Relaxed structures from a DFT study of Si substituting for Al at the coincidence interface of Al3Sc(111) with two sheets of graphene

They can include metastable forms and reference structures, such as a clean host or a free molecule. Learned potentials proposed many of the starting structures, and made any amorphous part.

A periodic cell (Al80Sc27Si), relaxed in r2SCAN+rVV10:
108
Lattice="12.2402 0 0 0 12.2402 0 0 0 12.2402" pbc="T T T"
Sc 0.001 0.043 0.045
Sc 4.081 0 0.001
Sc 8.161 0.001 0
Al 2.059 2.04 0.001
Al 10.182 2.041 -0.001
Sc 0.001 4.037 0.044
Sc 4.081 4.08 0.001
Sc 8.161 4.08 0
Al 2.036 6.115 0.001
Al 6.121 6.122 0
Al 10.205 6.116 0
Sc 0.001 8.16 0.003
Sc 4.079 8.16 0
Sc 8.161 8.16 0.001
Al 2.036 10.205 0
Al 6.12 10.199 -0.001
Al 10.205 10.205 0.001
Al 2.06 0 2.04
Si 0.003 2.04 2.041
Al 4.083 2.04 2.041
Al 8.159 2.04 2.04
Al 2.06 4.08 2.04
Al 6.121 4.082 2.04
Al 10.181 4.082 2.04
Al 0.001 6.116 2.041
Al 4.081 6.121 2.041
Al 8.161 6.122 2.04
Al 2.04 8.16 2.04
Al 6.121 8.16 2.04
Al 10.201 8.16 2.041
Al 0.001 10.204 2.04
Al 4.081 10.199 2.04
Al 8.16 10.199 2.04
Al 6.121 12.239 2.04
Al 10.182 12.238 2.04
Sc 0.001 0.043 4.036
Sc 0.001 4.037 4.036
Sc 4.082 0 4.081
Sc 8.161 0 4.08
Al 2.06 2.04 4.081
Al 6.121 2.04 4.083
Al 10.182 2.04 4.082
Sc 4.081 4.08 4.08
Sc 8.161 4.08 4.08
Al 2.036 6.115 4.08
Al 6.121 6.121 4.081
Al 10.205 6.115 4.081
Sc 0.001 8.16 4.078
Sc 4.08 8.16 4.08
Sc 8.162 8.161 4.081
Al 2.036 10.205 4.081
Al 6.121 10.199 4.082
Al 10.205 10.205 4.08
Al 2.037 -0.001 6.115
Al 6.121 -0.001 6.122
Al 10.205 0 6.116
Al 0.001 2.04 6.116
Al 4.081 2.04 6.121
Al 8.161 2.04 6.122
Al 2.037 4.079 6.115
Al 6.121 4.081 6.122
Al 10.205 4.08 6.116
Al 0.001 6.111 6.111
Al 4.079 6.12 6.121
Al 8.163 6.12 6.12
Al 2.037 8.16 6.118
Al 6.121 8.16 6.122
Al 10.204 8.16 6.118
Al 0.001 10.21 6.111
Al 4.079 10.2 6.121
Al 8.163 10.2 6.121
Sc 0.001 0.002 8.16
Sc 4.079 0 8.16
Sc 8.162 0 8.161
Al 2.039 2.04 8.161
Al 6.121 2.04 8.161
Al 10.202 2.04 8.16
Sc 0.001 4.078 8.16
Sc 4.079 4.08 8.161
Sc 8.162 4.08 8.161
Al 2.037 6.118 8.161
Al 6.121 6.121 8.16
Al 10.204 6.118 8.161
Sc 0.001 8.16 8.16
Sc 4.074 8.16 8.16
Sc 8.168 8.16 8.161
Al 2.037 10.203 8.161
Al 6.121 10.199 8.161
Al 10.204 10.203 8.161
Al 2.036 0 10.206
Al 6.121 -0.001 10.199
Al 10.205 -0.001 10.206
Al 0.001 2.04 10.205
Al 4.081 2.04 10.199
Al 8.16 2.04 10.2
Al 2.036 4.08 10.206
Al 6.121 4.08 10.199
Al 10.205 4.081 10.205
Al 0.001 6.111 10.21
Al 4.078 6.12 10.201
Al 8.163 6.12 10.2
Al 2.038 8.16 10.203
Al 6.121 8.16 10.2
Al 10.204 8.16 10.203
Al 0.001 10.209 10.21
Al 4.079 10.2 10.201
Al 8.163 10.201 10.2
Al 6.121 2.04 12.238

A periodic cell (Al53C64Sc18Si), relaxed in r2SCAN+rVV10 with the first 44 atoms held:
136
Lattice="8.6554 4.9972 0 -8.6554 4.9972 0 0 0 22.6063" pbc="T T T"
C -0.731 1.244 16.466
C 2.155 1.244 16.472
C -2.894 2.493 16.453
C -0.009 2.493 16.47
C 1.433 2.492 16.475
C 4.319 2.493 16.47
C -5.058 3.741 16.466
C -2.172 3.741 16.467
C -0.73 3.742 16.472
C 2.155 3.742 16.477
C 3.598 3.743 16.466
C 6.482 3.743 16.467
C -7.221 4.992 16.475
C -4.337 4.991 16.477
C -2.893 4.991 16.479
C -0.01 4.992 16.477
C 1.433 4.992 16.479
C 4.319 4.992 16.453
C 5.761 4.992 16.453
C 8.646 4.992 16.477
C -5.058 6.242 16.475
C -2.172 6.242 16.477
C -0.73 6.241 16.475
C 2.155 6.242 16.467
C 3.598 6.241 16.453
C 6.482 6.241 16.453
C -2.894 7.49 16.472
C -0.008 7.489 16.477
C 1.434 7.49 16.472
C 4.319 7.49 16.453
C -0.73 8.739 16.479
C 2.155 8.739 16.47
Al -2.2 2.061 20.087
Al 0.738 2.064 20.078
Al -6.503 4.604 20.078
Al -0.728 4.604 20.079
Al 5.04 4.607 20.087
Al -5.081 7.057 20.078
Al -2.149 7.057 20.079
Al 0.686 7.061 20.079
Al 3.625 7.058 20.087
Sc -3.615 4.575 20.22
Sc 2.155 4.575 20.22
Sc 7.925 4.575 20.22
Al -0.734 1.255 2.308
Sc 2.152 1.255 2.303
Al -5.061 3.754 2.31
Al -2.178 3.754 2.31
Al 0.708 3.753 2.311
Al 3.591 3.755 2.309
Al 6.479 3.753 2.31
Al -3.619 6.25 2.308
Sc -0.733 6.251 2.306
Al 2.152 6.25 2.307
Sc 5.036 6.252 2.303
Al 0.706 8.752 2.308
Al -2.176 2.094 4.669
Al 0.707 2.093 4.669
Al 3.591 2.092 4.67
Al -6.505 4.59 4.668
Sc -3.621 4.592 4.675
Al -0.735 4.586 4.678
Sc 2.15 4.592 4.675
Al 5.034 4.59 4.669
Sc 7.92 4.59 4.674
Al -2.177 7.088 4.67
Al 0.708 7.089 4.668
Al 3.596 7.089 4.671
Al 0.677 0.407 7.047
Sc -0.737 2.917 7.022
Sc 5.034 2.931 7.003
Al 6.503 5.405 7.047
Sc 2.147 7.928 7.002
Al -3.623 2.959 7.063
Al 2.149 2.958 7.064
Al -5.051 5.419 7.075
Al -2.208 5.412 7.069
Al 0.733 5.412 7.069
Al 3.576 5.418 7.075
Al -0.737 7.94 7.051
Si -0.738 1.225 9.387
Sc 2.069 1.275 9.363
Sc -0.74 6.263 9.364
Sc 5.107 6.272 9.363
Al -5.047 3.78 9.518
Al -2.193 3.806 9.508
Al 0.715 3.805 9.508
Al 3.567 3.78 9.516
Al 6.525 3.772 9.488
Al -3.653 6.24 9.511
Al 2.177 6.239 9.507
Al 0.652 8.771 9.484
C 0.125 0.121 13.117
C -2.038 1.37 13.106
C 0.845 1.37 13.107
C 2.289 1.37 13.107
C -4.203 2.621 13.116
C -1.317 2.62 13.114
C 0.125 2.62 13.115
C 3.011 2.621 13.117
C 4.453 2.62 13.125
C -6.367 3.868 13.127
C -3.481 3.869 13.124
C -2.039 3.869 13.124
C 0.846 3.869 13.127
C 2.289 3.869 13.127
C 5.174 3.868 13.122
C 6.617 3.869 13.125
C -5.644 5.117 13.118
C -4.202 5.118 13.126
C -1.317 5.118 13.134
C 0.125 5.119 13.138
C 3.01 5.118 13.128
C 4.452 5.117 13.115
C 7.338 5.118 13.116
C -3.481 6.367 13.128
C -2.039 6.368 13.136
C 0.846 6.367 13.142
C 2.289 6.367 13.134
C 5.174 6.367 13.103
C -1.317 7.617 13.137
C 0.125 7.617 13.141
C 3.01 7.617 13.127
C 0.846 8.866 13.129
Al 0.732 0.432 22.518
Al -3.618 2.889 22.521
Al 2.153 2.889 22.52
Al -5.08 5.428 22.518
Al -2.151 5.429 22.518
Al 0.688 5.428 22.518
Al 3.617 5.428 22.518
Al 6.46 5.428 22.519
Al -0.733 7.886 22.521
Sc -0.732 2.917 22.581
Sc 5.039 2.917 22.582
Sc 2.152 7.914 22.581

A periodic cell (Al53C64Sc18Si), relaxed in r2SCAN+rVV10 with the first 44 atoms held:
136
Lattice="8.6554 4.9972 0 -8.6554 4.9972 0 0 0 22.6063" pbc="T T T"
C -0.731 1.244 16.466
C 2.155 1.244 16.472
C -2.894 2.493 16.453
C -0.009 2.493 16.47
C 1.433 2.492 16.475
C 4.319 2.493 16.47
C -5.058 3.741 16.466
C -2.172 3.741 16.467
C -0.73 3.742 16.472
C 2.155 3.742 16.477
C 3.598 3.743 16.466
C 6.482 3.743 16.467
C -7.221 4.992 16.475
C -4.337 4.991 16.477
C -2.893 4.991 16.479
C -0.01 4.992 16.477
C 1.433 4.992 16.479
C 4.319 4.992 16.453
C 5.761 4.992 16.453
C 8.646 4.992 16.477
C -5.058 6.242 16.475
C -2.172 6.242 16.477
C -0.73 6.241 16.475
C 2.155 6.242 16.467
C 3.598 6.241 16.453
C 6.482 6.241 16.453
C -2.894 7.49 16.472
C -0.008 7.489 16.477
C 1.434 7.49 16.472
C 4.319 7.49 16.453
C -0.73 8.739 16.479
C 2.155 8.739 16.47
Al -2.2 2.061 20.087
Al 0.738 2.064 20.078
Al -6.503 4.604 20.078
Al -0.728 4.604 20.079
Al 5.04 4.607 20.087
Al -5.081 7.057 20.078
Al -2.149 7.057 20.079
Al 0.686 7.061 20.079
Al 3.625 7.058 20.087
Sc -3.615 4.575 20.22
Sc 2.155 4.575 20.22
Sc 7.925 4.575 20.22
Al -0.734 1.255 2.31
Sc 2.151 1.254 2.306
Al -5.062 3.753 2.309
Al -2.179 3.754 2.307
Al 0.709 3.753 2.31
Al 3.59 3.755 2.308
Al 6.479 3.754 2.309
Al -3.62 6.252 2.308
Sc -0.734 6.252 2.303
Al 2.151 6.252 2.308
Sc 5.037 6.251 2.303
Al 0.704 8.752 2.307
Al -2.175 2.092 4.668
Al 0.705 2.093 4.676
Al 3.592 2.093 4.669
Al -6.508 4.59 4.67
Sc -3.622 4.591 4.674
Al -0.735 4.587 4.67
Sc 2.151 4.591 4.675
Al 5.036 4.592 4.671
Sc 7.92 4.589 4.676
Al -2.176 7.089 4.666
Al 0.706 7.087 4.67
Al 3.593 7.088 4.666
Sc -0.747 2.935 7.021
Sc 5.036 2.926 7.002
Al -3.628 2.966 7.046
Al -2.215 5.413 7.049
Sc 2.15 7.925 7.001
Al 0.678 0.412 7.07
Al 2.151 2.962 7.068
Al -5.056 5.422 7.055
Al 0.728 5.415 7.066
Al 3.576 5.418 7.076
Al 6.497 5.413 7.066
Al -0.737 7.945 7.075
Sc 2.142 1.273 9.367
Si -2.224 3.789 9.391
Sc -0.775 6.2 9.364
Sc 5.071 6.333 9.365
Al -0.712 1.243 9.496
Al -5.039 3.811 9.481
Al 0.743 3.757 9.502
Al 3.577 3.805 9.498
Al 6.496 3.777 9.522
Al -3.648 6.225 9.49
Al 2.15 6.246 9.523
Al 0.664 8.755 9.504
C 0.049 0.139 13.129
C -2.113 1.389 13.111
C 0.77 1.389 13.117
C 2.213 1.389 13.11
C -4.279 2.64 13.109
C -1.392 2.639 13.118
C 0.049 2.639 13.122
C 2.936 2.639 13.117
C 4.378 2.638 13.124
C -6.442 3.887 13.127
C -3.556 3.888 13.117
C -2.114 3.887 13.121
C 0.771 3.887 13.127
C 2.213 3.888 13.126
C 5.099 3.887 13.124
C 6.541 3.887 13.131
C -5.72 5.136 13.116
C -4.277 5.137 13.121
C -1.393 5.136 13.129
C 0.05 5.137 13.134
C 2.934 5.136 13.125
C 4.377 5.136 13.114
C 7.263 5.136 13.126
C -3.557 6.386 13.126
C -2.114 6.386 13.133
C 0.771 6.386 13.14
C 2.213 6.386 13.13
C 5.099 6.386 13.101
C -1.392 7.635 13.14
C 0.049 7.635 13.143
C 2.934 7.635 13.123
C 0.771 8.884 13.135
Al 0.733 0.431 22.517
Al -3.617 2.887 22.52
Al 2.153 2.886 22.519
Al -5.08 5.427 22.519
Al -2.152 5.428 22.518
Al 0.69 5.427 22.519
Al 3.617 5.427 22.519
Al 6.461 5.426 22.52
Al -0.732 7.885 22.52
Sc -0.732 2.916 22.58
Sc 5.038 2.915 22.581
Sc 2.153 7.913 22.581

A periodic cell (Al53C64Sc18Si), relaxed in r2SCAN+rVV10 with the first 44 atoms held:
136
Lattice="8.6554 4.9972 0 -8.6554 4.9972 0 0 0 22.6063" pbc="T T T"
C -0.731 1.244 16.466
C 2.155 1.244 16.472
C -2.894 2.493 16.453
C -0.009 2.493 16.47
C 1.433 2.492 16.475
C 4.319 2.493 16.47
C -5.058 3.741 16.466
C -2.172 3.741 16.467
C -0.73 3.742 16.472
C 2.155 3.742 16.477
C 3.598 3.743 16.466
C 6.482 3.743 16.467
C -7.221 4.992 16.475
C -4.337 4.991 16.477
C -2.893 4.991 16.479
C -0.01 4.992 16.477
C 1.433 4.992 16.479
C 4.319 4.992 16.453
C 5.761 4.992 16.453
C 8.646 4.992 16.477
C -5.058 6.242 16.475
C -2.172 6.242 16.477
C -0.73 6.241 16.475
C 2.155 6.242 16.467
C 3.598 6.241 16.453
C 6.482 6.241 16.453
C -2.894 7.49 16.472
C -0.008 7.489 16.477
C 1.434 7.49 16.472
C 4.319 7.49 16.453
C -0.73 8.739 16.479
C 2.155 8.739 16.47
Al -2.2 2.061 20.087
Al 0.738 2.064 20.078
Al -6.503 4.604 20.078
Al -0.728 4.604 20.079
Al 5.04 4.607 20.087
Al -5.081 7.057 20.078
Al -2.149 7.057 20.079
Al 0.686 7.061 20.079
Al 3.625 7.058 20.087
Sc -3.615 4.575 20.22
Sc 2.155 4.575 20.22
Sc 7.925 4.575 20.22
Al -0.735 1.254 2.308
Sc 2.151 1.253 2.303
Al -5.063 3.752 2.311
Al -2.181 3.754 2.308
Al 0.708 3.753 2.309
Al 3.589 3.753 2.308
Al 6.478 3.752 2.309
Al -3.62 6.25 2.308
Sc -0.734 6.25 2.303
Al 2.15 6.251 2.31
Sc 5.035 6.25 2.307
Al 0.705 8.75 2.306
Al -2.179 2.091 4.67
Al 0.708 2.091 4.667
Al 3.59 2.087 4.67
Al -6.506 4.586 4.67
Sc -3.62 4.589 4.676
Al -0.736 4.59 4.672
Sc 2.149 4.587 4.676
Al 5.032 4.588 4.67
Sc 7.918 4.589 4.673
Al -2.178 7.086 4.666
Al 0.709 7.088 4.668
Al 3.589 7.088 4.676
Al 0.669 0.414 7.049
Sc -0.736 2.925 7.002
Sc 5.035 2.925 7.001
Sc 2.136 7.93 7.021
Al -0.744 7.962 7.045
Al 2.147 2.945 7.075
Al -3.621 2.96 7.068
Al -5.043 5.413 7.066
Al -2.195 5.415 7.077
Al 0.726 5.41 7.066
Al 3.562 5.407 7.07
Al 6.483 5.42 7.056
Sc -6.546 6.197 9.365
Sc -0.7 6.33 9.364
Sc 5.025 6.267 9.367
Si 0.66 8.786 9.389
Al -0.764 1.223 9.483
Al -5.029 3.754 9.495
Al -2.193 3.802 9.508
Al 0.724 3.773 9.523
Al 3.546 3.754 9.498
Al 6.499 3.808 9.488
Al -3.622 6.244 9.525
Al 2.173 6.238 9.5
C -2.1 1.284 13.115
C 0.783 1.284 13.114
C -4.265 2.535 13.116
C -1.379 2.534 13.124
C 0.063 2.534 13.124
C 2.949 2.535 13.118
C -6.429 3.782 13.124
C -3.543 3.783 13.126
C -2.101 3.783 13.13
C 0.784 3.783 13.132
C 2.227 3.784 13.129
C 5.112 3.782 13.123
C -8.593 5.032 13.123
C -5.707 5.031 13.115
C -4.264 5.032 13.126
C -1.379 5.032 13.139
C 0.063 5.033 13.141
C 2.948 5.032 13.128
C 4.39 5.032 13.116
C 7.276 5.032 13.123
C -6.429 6.282 13.108
C -3.543 6.281 13.129
C -2.101 6.282 13.138
C 0.784 6.282 13.139
C 2.227 6.282 13.132
C 5.112 6.281 13.107
C -4.264 7.531 13.125
C -1.379 7.531 13.135
C 0.063 7.531 13.136
C 2.947 7.531 13.125
C -2.101 8.78 13.127
C 0.784 8.78 13.128
Al 0.733 0.43 22.518
Al -3.618 2.886 22.52
Al 2.153 2.887 22.519
Al -5.081 5.426 22.519
Al -2.154 5.427 22.519
Al 0.69 5.426 22.519
Al 3.618 5.428 22.518
Al 6.461 5.426 22.52
Al -0.732 7.883 22.52
Sc -0.732 2.915 22.581
Sc 5.038 2.915 22.581
Sc 2.152 7.912 22.58

A periodic cell (Al53C64Sc18Si), relaxed in r2SCAN+rVV10 with the first 44 atoms held:
136
Lattice="8.6554 4.9972 0 -8.6554 4.9972 0 0 0 22.6063" pbc="T T T"
C -0.731 1.244 16.466
C 2.155 1.244 16.472
C -2.894 2.493 16.453
C -0.009 2.493 16.47
C 1.433 2.492 16.475
C 4.319 2.493 16.47
C -5.058 3.741 16.466
C -2.172 3.741 16.467
C -0.73 3.742 16.472
C 2.155 3.742 16.477
C 3.598 3.743 16.466
C 6.482 3.743 16.467
C -7.221 4.992 16.475
C -4.337 4.991 16.477
C -2.893 4.991 16.479
C -0.01 4.992 16.477
C 1.433 4.992 16.479
C 4.319 4.992 16.453
C 5.761 4.992 16.453
C 8.646 4.992 16.477
C -5.058 6.242 16.475
C -2.172 6.242 16.477
C -0.73 6.241 16.475
C 2.155 6.242 16.467
C 3.598 6.241 16.453
C 6.482 6.241 16.453
C -2.894 7.49 16.472
C -0.008 7.489 16.477
C 1.434 7.49 16.472
C 4.319 7.49 16.453
C -0.73 8.739 16.479
C 2.155 8.739 16.47
Al -2.2 2.061 20.087
Al 0.738 2.064 20.078
Al -6.503 4.604 20.078
Al -0.728 4.604 20.079
Al 5.04 4.607 20.087
Al -5.081 7.057 20.078
Al -2.149 7.057 20.079
Al 0.686 7.061 20.079
Al 3.625 7.058 20.087
Sc -3.615 4.575 20.22
Sc 2.155 4.575 20.22
Sc 7.925 4.575 20.22
Al -0.732 1.258 2.308
Sc 2.151 1.252 2.302
Al -5.065 3.749 2.309
Al -2.178 3.752 2.304
Al 0.712 3.754 2.312
Al 3.584 3.757 2.318
Al 6.477 3.754 2.306
Al 2.151 6.247 2.31
Al -3.621 6.251 2.304
Sc -0.735 6.251 2.297
Sc 5.038 6.251 2.303
Al 0.707 8.75 2.303
Al 0.698 7.092 4.648
Al -2.172 2.093 4.672
Al 0.712 2.089 4.669
Al 3.588 2.089 4.668
Al -6.505 4.583 4.674
Sc -3.622 4.586 4.664
Al -0.744 4.594 4.651
Sc 2.128 4.601 4.72
Al 5.033 4.594 4.671
Sc 7.922 4.592 4.664
Al -2.178 7.088 4.657
Al 3.596 7.084 4.669
Sc 5.045 2.919 6.998
Sc -0.694 2.985 7.004
Al -2.226 5.409 7.027
Si 0.762 5.391 7.037
Sc 2.116 7.856 7.002
Al -0.747 7.973 7.024
Al 0.694 0.414 7.063
Al -3.618 2.946 7.062
Al 2.171 2.939 7.078
Al -5.051 5.387 7.062
Al 3.592 5.397 7.08
Al 6.514 5.43 7.063
Sc -0.68 6.229 9.222
Sc 2.166 1.251 9.365
Sc 5.054 6.254 9.365
Al -0.717 1.235 9.497
Al -5.028 3.759 9.499
Al -2.185 3.772 9.488
Al 0.768 3.759 9.533
Al 3.594 3.76 9.512
Al -3.591 6.214 9.488
Al 2.182 6.211 9.529
Al -2.122 8.758 9.49
Al 0.695 8.758 9.483
C 0.092 0.055 13.131
C -2.07 1.305 13.119
C 0.812 1.305 13.121
C 2.256 1.305 13.114
C -4.236 2.556 13.12
C -1.35 2.555 13.127
C 0.092 2.555 13.129
C 2.978 2.555 13.121
C 4.42 2.554 13.127
C -6.4 3.803 13.131
C -3.514 3.804 13.128
C -2.072 3.804 13.132
C 0.813 3.804 13.134
C 2.256 3.804 13.131
C 5.142 3.803 13.127
C 6.584 3.804 13.133
C -5.677 5.052 13.121
C -4.235 5.053 13.129
C -1.35 5.053 13.14
C 0.092 5.053 13.142
C 2.977 5.053 13.13
C 4.419 5.052 13.119
C 7.305 5.053 13.129
C -3.514 6.302 13.131
C -2.071 6.302 13.14
C 0.813 6.302 13.144
C 2.255 6.302 13.136
C 5.141 6.302 13.11
C -1.35 7.551 13.142
C 0.092 7.551 13.144
C 2.977 7.551 13.13
C 0.813 8.8 13.136
Al 0.733 0.432 22.516
Al -3.618 2.886 22.518
Al 2.152 2.889 22.52
Al -5.082 5.427 22.517
Al -2.153 5.428 22.515
Al 0.69 5.426 22.518
Al 3.615 5.427 22.52
Al 6.46 5.427 22.518
Al -0.733 7.884 22.516
Sc -0.731 2.916 22.58
Sc 5.036 2.916 22.582
Sc 2.153 7.912 22.579

A periodic cell (Al53C64Sc18Si), relaxed in r2SCAN+rVV10 with the first 44 atoms held:
136
Lattice="8.6554 4.9972 0 -8.6554 4.9972 0 0 0 22.6063" pbc="T T T"
C -0.731 1.244 16.466
C 2.155 1.244 16.472
C -2.894 2.493 16.453
C -0.009 2.493 16.47
C 1.433 2.492 16.475
C 4.319 2.493 16.47
C -5.058 3.741 16.466
C -2.172 3.741 16.467
C -0.73 3.742 16.472
C 2.155 3.742 16.477
C 3.598 3.743 16.466
C 6.482 3.743 16.467
C -7.221 4.992 16.475
C -4.337 4.991 16.477
C -2.893 4.991 16.479
C -0.01 4.992 16.477
C 1.433 4.992 16.479
C 4.319 4.992 16.453
C 5.761 4.992 16.453
C 8.646 4.992 16.477
C -5.058 6.242 16.475
C -2.172 6.242 16.477
C -0.73 6.241 16.475
C 2.155 6.242 16.467
C 3.598 6.241 16.453
C 6.482 6.241 16.453
C -2.894 7.49 16.472
C -0.008 7.489 16.477
C 1.434 7.49 16.472
C 4.319 7.49 16.453
C -0.73 8.739 16.479
C 2.155 8.739 16.47
Al -2.2 2.061 20.087
Al 0.738 2.064 20.078
Al -6.503 4.604 20.078
Al -0.728 4.604 20.079
Al 5.04 4.607 20.087
Al -5.081 7.057 20.078
Al -2.149 7.057 20.079
Al 0.686 7.061 20.079
Al 3.625 7.058 20.087
Sc -3.615 4.575 20.22
Sc 2.155 4.575 20.22
Sc 7.925 4.575 20.22
Al -0.735 1.257 2.305
Sc 2.149 1.257 2.303
Al -5.06 3.757 2.313
Al -2.183 3.757 2.312
Al 0.703 3.755 2.31
Al 3.59 3.753 2.307
Al 6.478 3.753 2.307
Al -3.62 6.245 2.318
Sc -0.734 6.254 2.303
Al 2.15 6.254 2.305
Sc 5.035 6.251 2.298
Al 0.71 8.753 2.308
Al -2.179 2.083 4.65
Al 0.703 2.096 4.674
Al 3.587 2.09 4.67
Al -6.506 4.596 4.672
Sc -3.622 4.568 4.721
Al -0.738 4.595 4.672
Sc 2.146 4.593 4.664
Al 5.033 4.591 4.662
Sc 7.921 4.593 4.665
Al -2.174 7.086 4.671
Al 0.711 7.094 4.673
Al 3.593 7.08 4.65
Sc -0.811 2.937 7.004
Sc 5.032 2.943 6.998
Si -3.623 3 7.035
Al 3.555 5.395 7.024
Al 6.508 5.396 7.026
Sc 2.219 7.934 7.003
Al 0.686 0.425 7.064
Al 2.124 2.965 7.06
Al -5.044 5.444 7.08
Al -2.204 5.443 7.08
Al 0.721 5.423 7.064
Al -0.715 7.961 7.061
Sc 5.029 6.337 9.219
Sc 2.14 1.296 9.364
Sc -0.737 6.293 9.365
Al -0.748 1.262 9.475
Al -5.039 3.825 9.517
Al -2.212 3.825 9.528
Al 0.72 3.802 9.503
Al 3.559 3.821 9.479
Al 6.499 3.82 9.488
Al -3.625 6.278 9.516
Al 2.152 6.262 9.48
Al 0.684 8.801 9.502
C 0.074 0.049 13.129
C -2.089 1.299 13.118
C 0.795 1.299 13.119
C 2.238 1.299 13.113
C -4.254 2.549 13.118
C -1.368 2.548 13.124
C 0.074 2.549 13.126
C 2.96 2.549 13.12
C 4.403 2.549 13.126
C -6.417 3.797 13.129
C -3.532 3.798 13.126
C -2.089 3.798 13.129
C 0.796 3.798 13.133
C 2.238 3.798 13.13
C 5.124 3.797 13.125
C 6.566 3.798 13.13
C -5.695 5.046 13.121
C -4.253 5.047 13.128
C -1.368 5.047 13.139
C 0.075 5.047 13.142
C 2.959 5.047 13.129
C 4.402 5.046 13.119
C 7.288 5.047 13.127
C -3.532 6.296 13.131
C -2.089 6.296 13.139
C 0.796 6.296 13.142
C 2.238 6.296 13.134
C 5.124 6.296 13.111
C -1.368 7.545 13.139
C 0.074 7.546 13.142
C 2.959 7.545 13.127
C 0.796 8.795 13.134
Al 0.733 0.433 22.516
Al -3.618 2.89 22.52
Al 2.152 2.887 22.519
Al -5.08 5.427 22.52
Al -2.155 5.428 22.52
Al 0.688 5.429 22.516
Al 3.617 5.429 22.515
Al 6.459 5.428 22.516
Al -0.733 7.885 22.52
Sc -0.733 2.918 22.581
Sc 5.037 2.915 22.583
Sc 2.153 7.915 22.58

A periodic cell (Al53C64Sc18Si), relaxed in r2SCAN+rVV10 with the first 44 atoms held:
136
Lattice="8.6554 4.9972 0 -8.6554 4.9972 0 0 0 22.6063" pbc="T T T"
C -0.731 1.244 16.466
C 2.155 1.244 16.472
C -2.894 2.493 16.453
C -0.009 2.493 16.47
C 1.433 2.492 16.475
C 4.319 2.493 16.47
C -5.058 3.741 16.466
C -2.172 3.741 16.467
C -0.73 3.742 16.472
C 2.155 3.742 16.477
C 3.598 3.743 16.466
C 6.482 3.743 16.467
C -7.221 4.992 16.475
C -4.337 4.991 16.477
C -2.893 4.991 16.479
C -0.01 4.992 16.477
C 1.433 4.992 16.479
C 4.319 4.992 16.453
C 5.761 4.992 16.453
C 8.646 4.992 16.477
C -5.058 6.242 16.475
C -2.172 6.242 16.477
C -0.73 6.241 16.475
C 2.155 6.242 16.467
C 3.598 6.241 16.453
C 6.482 6.241 16.453
C -2.894 7.49 16.472
C -0.008 7.489 16.477
C 1.434 7.49 16.472
C 4.319 7.49 16.453
C -0.73 8.739 16.479
C 2.155 8.739 16.47
Al -2.2 2.061 20.087
Al 0.738 2.064 20.078
Al -6.503 4.604 20.078
Al -0.728 4.604 20.079
Al 5.04 4.607 20.087
Al -5.081 7.057 20.078
Al -2.149 7.057 20.079
Al 0.686 7.061 20.079
Al 3.625 7.058 20.087
Sc -3.615 4.575 20.22
Sc 2.155 4.575 20.22
Sc 7.925 4.575 20.22
Al -0.736 1.255 2.305
Sc 2.15 1.254 2.297
Al 6.475 3.749 2.309
Al -5.059 3.754 2.312
Al -2.186 3.757 2.318
Al 0.706 3.754 2.306
Al 3.592 3.753 2.304
Al -3.619 6.247 2.31
Sc 5.036 6.249 2.303
Sc -0.733 6.252 2.303
Al 2.152 6.255 2.308
Al 0.706 8.75 2.304
Al 3.583 2.095 4.649
Al -2.183 2.09 4.668
Al 0.706 2.091 4.657
Al -6.515 4.594 4.651
Sc -3.643 4.602 4.72
Al -0.738 4.594 4.671
Sc 2.151 4.592 4.665
Al 5.034 4.583 4.675
Sc 7.917 4.587 4.664
Al -2.175 7.084 4.67
Al 0.712 7.09 4.672
Al 3.597 7.086 4.669
Al 0.659 0.413 7.026
Sc -0.727 2.92 6.998
Al 2.137 2.977 7.024
Si -5.009 5.391 7.036
Sc -3.655 7.857 7.003
Sc 2.189 7.982 7.003
Al -3.599 2.94 7.078
Al -2.179 5.398 7.082
Al 0.743 5.431 7.064
Al 3.578 5.412 7.063
Al 6.488 5.388 7.063
Al -0.734 7.944 7.063
Sc -6.451 6.231 9.22
Sc 5.049 6.25 9.365
Sc -0.717 6.255 9.366
Al -0.707 1.217 9.48
Al -5.004 3.761 9.525
Al -2.176 3.761 9.522
Al 0.761 3.761 9.492
Al 3.578 3.761 9.478
Al 6.511 3.761 9.507
Al -3.59 6.213 9.534
Al 2.168 6.234 9.503
Al 0.701 8.771 9.486
C 0.076 0.057 13.132
C -2.087 1.306 13.119
C 0.797 1.306 13.122
C 2.24 1.306 13.116
C -4.252 2.557 13.12
C -1.366 2.556 13.126
C 0.076 2.556 13.127
C 2.962 2.556 13.121
C 4.404 2.556 13.127
C -6.416 3.805 13.13
C -3.53 3.805 13.128
C -2.088 3.805 13.131
C 0.798 3.805 13.132
C 2.24 3.805 13.13
C 5.126 3.804 13.127
C 6.568 3.805 13.134
C -5.694 5.053 13.123
C -4.251 5.054 13.129
C -1.366 5.054 13.14
C 0.076 5.054 13.141
C 2.961 5.054 13.129
C 4.403 5.053 13.119
C 7.29 5.053 13.13
C -3.53 6.303 13.131
C -2.087 6.303 13.141
C 0.798 6.303 13.143
C 2.24 6.303 13.135
C 5.125 6.303 13.11
C -1.366 7.552 13.143
C 0.076 7.553 13.145
C 2.961 7.553 13.129
C 0.797 8.802 13.136
Al 0.732 0.431 22.515
Al -3.619 2.89 22.522
Al 2.152 2.887 22.516
Al -5.08 5.426 22.517
Al -2.155 5.427 22.52
Al 0.689 5.427 22.518
Al 3.618 5.429 22.517
Al 6.459 5.427 22.518
Al -0.733 7.883 22.518
Sc -0.734 2.917 22.582
Sc 5.038 2.915 22.58
Sc 2.153 7.913 22.579
